Relaxed structures: P-421m AgYTe2(001) on P41212 SiO2(001)

1 cell of AgYTe2(001) on 2 of SiO2(001), with [100] along [110]; the film is strained by −1.7% and −1.7% in the plane and +2.0% along its normal. The learned potential PET-MAD placed the film on the substrate, for up to three pairs of terminations. DFT then relaxed up to 6 Å on each side of the interface, with the rest of the substrate held and the rest of the film rigid, and the same atoms of each slab alone.

The strained slab of P-421m AgYTe2(001) alone (10 Ag, 20 Te and 10 Y atoms), relaxed in r2SCAN+rVV10:
40
Lattice="4.9536 4.9536 0 -4.9536 4.9536 0 0 0 35.84" pbc="T T F"
Te -4.492 4.883 7.013
Te -0.237 4.881 7.014
Y 2.589 4.882 7.919
Ag 0.115 2.405 8.45
Ag 0.115 7.359 8.447
Y -2.365 4.882 9.204
Te 2.591 2.797 9.941
Te 2.59 6.966 9.942
Te -4.341 4.882 11.806
Te -0.387 4.882 11.806
Y 2.59 4.881 12.258
Ag 0.113 2.405 13.196
Ag 0.112 7.361 13.195
Y -2.362 4.881 14.133
Te 2.587 2.891 14.562
Te 2.589 6.869 14.561
Te -4.352 4.884 16.555
Te -0.375 4.88 16.557
Y 2.59 4.881 16.985
Ag 0.113 2.405 17.923
Ag 0.112 7.361 17.922
Y -2.362 4.881 18.86
Te 2.587 2.891 19.289
Te 2.589 6.869 19.288
Te -4.352 4.884 21.282
Te -0.375 4.88 21.283
Y 2.59 4.881 21.712
Ag 0.112 7.361 22.649
Ag 0.113 2.405 22.65
Y -2.362 4.881 23.586
Te 2.587 2.891 24.016
Te 2.589 6.869 24.015
Te -4.454 4.88 25.877
Te -0.271 4.88 25.876
Y 2.591 4.88 26.59
Ag 0.117 2.406 27.393
Ag 0.115 7.355 27.387
Y -2.362 4.882 27.893
Te 2.595 2.752 28.795
Te 2.593 7.009 28.796

The interface (10 Ag, 44 O, 22 Si, 20 Te and 10 Y atoms), relaxed in r2SCAN+rVV10:
106
Lattice="4.9536 4.9536 0 -4.9536 4.9536 0 0 0 56" pbc="T T F"
O -0.788 1.311 7.253
O -0.788 6.264 7.253
Si 0.475 0.944 7.998
Si 0.475 5.897 7.998
O -3.851 4.433 8.165
O 1.103 4.433 8.165
O 1.343 1.916 8.934
O 1.343 6.87 8.934
Si -3.424 3.457 9.384
Si 1.529 3.457 9.384
O -1.89 3.669 9.821
O 3.064 3.669 9.821
O 0.587 3.775 10.663
O 0.587 8.728 10.663
Si -0.954 3.99 11.096
Si -0.954 8.944 11.096
O -1.163 5.53 11.535
O 3.791 5.529 11.535
O -1.302 3.046 12.354
O -1.302 7.999 12.354
Si -1.513 1.513 12.804
Si -1.513 6.466 12.804
O -3.046 6.256 13.254
O 1.908 6.256 13.254
O -0.569 1.174 14.068
O -0.569 6.128 14.068
Si 0.964 0.964 14.518
Si 0.964 5.918 14.518
O -3.779 4.385 14.968
O 1.174 4.385 14.968
O 1.302 1.908 15.782
O 1.303 6.862 15.782
Si -3.441 3.441 16.232
Si 1.513 3.441 16.232
O -1.908 3.651 16.682
O 3.046 3.651 16.682
O 0.569 3.779 17.496
O 0.569 8.733 17.496
Si -0.964 3.989 17.946
Si 3.989 3.989 17.946
O -1.174 5.523 18.395
O 3.779 5.523 18.395
O -1.302 3.046 19.209
O -1.302 7.999 19.209
Si -1.513 1.513 19.659
Si -1.513 6.466 19.659
O 1.874 6.352 19.991
O -3.019 6.191 20.212
O -0.6 1.036 20.896
O -0.549 6.23 20.943
Si 1.004 5.98 21.284
Si 0.92 0.924 21.442
O 1.191 4.402 21.559
O -3.741 4.427 22.091
O 1.017 1.999 22.636
O 1.53 6.836 22.556
Si 1.387 3.538 22.897
O 2.927 3.609 23.34
Si 1.461 8.293 23.266
O -2.123 3.651 24.089
O 0.439 4.152 24.051
O -1.33 6.158 24.185
O 0.294 8.228 24.369
Si -1.249 7.759 24.515
Si -0.975 4.654 24.626
O 3.05 3.156 25.923
Te -4.231 5.044 27.047
Te -0.316 4.832 27.087
Y 2.758 4.498 27.463
Ag 0.128 2.369 28.524
Ag 0.207 7.557 28.456
Y -2.43 4.786 29.38
Te 2.565 6.76 29.735
Te 2.656 2.786 29.89
Te -0.372 4.833 31.781
Te -4.354 4.857 31.81
Y 2.59 4.853 32.224
Ag 0.113 2.377 33.162
Ag 0.112 7.333 33.161
Y -2.362 4.853 34.099
Te 2.587 2.863 34.528
Te 2.589 6.841 34.527
Te -4.352 4.856 36.522
Te -0.375 4.853 36.523
Y 2.59 4.853 36.951
Ag 0.113 2.377 37.889
Ag 0.112 7.333 37.888
Y -2.362 4.853 38.825
Te 2.587 2.863 39.255
Te 2.589 6.841 39.254
Te -4.352 4.856 41.248
Te -0.375 4.853 41.249
Y 2.59 4.853 41.678
Ag 0.113 2.377 42.616
Ag 0.112 7.333 42.615
Y -2.362 4.853 43.552
Te 2.587 2.863 43.982
Te 2.589 6.841 43.981
Te -4.454 4.852 45.843
Te -0.271 4.852 45.842
Y 2.591 4.853 46.556
Ag 0.117 2.378 47.359
Ag 0.116 7.327 47.353
Y -2.362 4.854 47.859
Te 2.595 2.724 48.761
Te 2.593 6.981 48.762
